Relaxed point defects in PbZrO3 (Pbam)

Each is one defect in a periodic cell, named by the atoms that it adds and removes. Nearby atoms may have rearranged, and its site needn't be the most stable one. Unless it was free, the lattice is the bulk crystal's, which may come from another functional.

One interstitial Si atom (O48Pb16SiZr16), relaxed in r2SCAN with the lattice free:
81
Lattice="5.99 0.0721 8.2777 5.9939 0.0743 -8.2806 -17.8273 11.6327 0.0027" pbc="T T T"
O 5.983 0.075 -6.324
O -8.504 9.086 -6.259
Zr -10.343 10.352 -6.258
Zr 4.367 1.46 -6.213
O -5.542 8.611 -6.141
O -3.048 6.013 -5.925
Pb -4.711 7.248 -4.268
O 4.559 1.709 -4.204
O 1.758 4.138 -4.186
O -10.158 10.083 -4.21
Pb -7.713 10.094 -4.19
Pb 1.126 1.751 -4.103
O -7.215 7.706 -4.13
Pb -1.858 4.363 -3.978
O 0.058 5.912 -2.399
O -2.941 5.987 -2.402
O -5.996 5.803 -2.349
O 2.926 0.161 -2.176
O 6.229 2.793 -2.238
Zr -7.551 7.218 -2.181
Zr 4.407 1.517 -2.136
O 0.182 2.857 -2.12
Zr 1.467 4.437 -2.052
Zr -10.456 10.278 -2.148
O -11.964 11.6 -2.128
O 8.905 0.16 -2.011
O 3.237 3.226 -1.958
Zr -4.59 4.385 -2.001
Zr -1.403 7.4 -2.01
O -8.631 8.955 -1.999
O -2.783 3.141 -1.82
O -5.676 8.769 -1.464
O -1.252 1.557 -0.007
O 4.698 1.72 -0.013
Pb 7.076 1.699 -0.039
O -5.166 3.824 -0.004
Pb -1.561 4.083 -0.01
Pb 4.307 4.207 -0.007
O 1.569 4.589 -0.008
Pb -3.517 6.51 0.003
O -7.101 7.239 -0.01
Pb -10.498 7.637 -0.004
O -0.732 7.734 -0.008
Si -5.595 7.983 -0.014
Pb -13.593 10.133 -0.013
O -10.289 10.08 -0.004
Pb -7.878 10.323 0.019
O -3.984 10.547 -0.016
Pb 1.131 1.461 0.118
O -5.677 8.776 1.435
O -2.78 3.134 1.805
O 3.232 3.223 1.924
O 8.922 0.141 1.99
Zr -4.594 4.373 1.997
Zr 1.478 4.459 2.044
Zr -1.405 7.405 1.994
O -8.628 8.948 1.956
O 2.899 0.189 2.1
Zr 4.415 1.516 2.116
O 0.223 2.828 2.054
Zr -10.458 10.275 2.144
O -11.966 11.597 2.142
O 6.206 2.811 2.241
Zr -7.551 7.214 2.172
O -5.984 5.812 2.329
O 0.048 5.908 2.38
O -2.934 5.992 2.428
Pb -1.87 4.41 3.991
Pb 1.142 1.743 4.117
O -7.24 7.693 4.121
O 4.502 1.726 4.181
O 1.751 4.133 4.17
O -10.146 10.041 4.194
Pb -7.714 10.094 4.228
Pb -4.711 7.226 4.259
O -3.046 6.007 5.887
O -5.555 8.619 6.121
Zr 4.382 1.448 6.204
Zr -10.361 10.372 6.244
O -11.88 11.677 6.218
O -8.5 9.078 6.253
